Crystal record: Y2ZrN2S2 (P-6m2)

The formula and the starting structure were drawn at random, so another structure may well be more stable.

How was it computed?
Structure relaxed by PBE in the program VASP. Also run on that structure: the hybrid PBE0@PBE (GPAW) and rSCAN (VASP). Relaxed separately: the machine-learned potential SevenNet-l3i5.

Computing times, on virtual CPUs of a shared server
Method | k-points | One run
PBE (VASP) | 8×8×2 | not given
rSCAN (VASP) | 8×8×2 | not given
PBE0@PBE (GPAW) | 4×4×1 | 88 s on 2 CPUs
SevenNet-l3i5 | n/a | under 1 s on 1 CPU
One run is the wall time to compute the 7-atom cell from scratch, at fixed geometry with those k-points, plus any analysis of its bands, orbitals and charges, which differs between methods.

A machine-learned potential finds that this structure, once disturbed, distorts and gains at least 147 meV per atom. The formation energy's elemental references include the S8 molecule.

What does the calculation predict?
Band gap (eV): PBE gives 0.84, PBE0@PBE gives 2.61, rSCAN gives 1.17
Formation energy (eV/atom): PBE gives −1.470, SevenNet-l3i5 gives −1.481
Volume per atom (Å³): PBE gives 18.90, SevenNet-l3i5 gives 19.01
Harmonic-mean electron mass (m_e): PBE gives 0.670
Harmonic-mean hole mass (m_e): PBE gives 0.26

In PBE the gap is indirect; the valence edge is mainly N p and S p; the conduction edge is mainly Y d.

What is known of its stability?
At 0 K, SevenNet-l3i5 finds a vibration that is very soft or unstable.

Where are the atoms?
The crystal is hexagonal (P-6m2). Its primitive cell in extended XYZ format, in Å:
7
Lattice="3.6107 0 0 -1.8053 3.1269 0 0 0 11.7172" pbc="T T T"
N 0 0 0
N 1.805 1.042 5.859
S 0 0 8.516
S 0 0 3.202
Y 0 2.085 10.196
Y 0 2.085 1.521
Zr 0 0 5.859

Zr has 3 N at 2.08 and 2 S at 2.66 Å.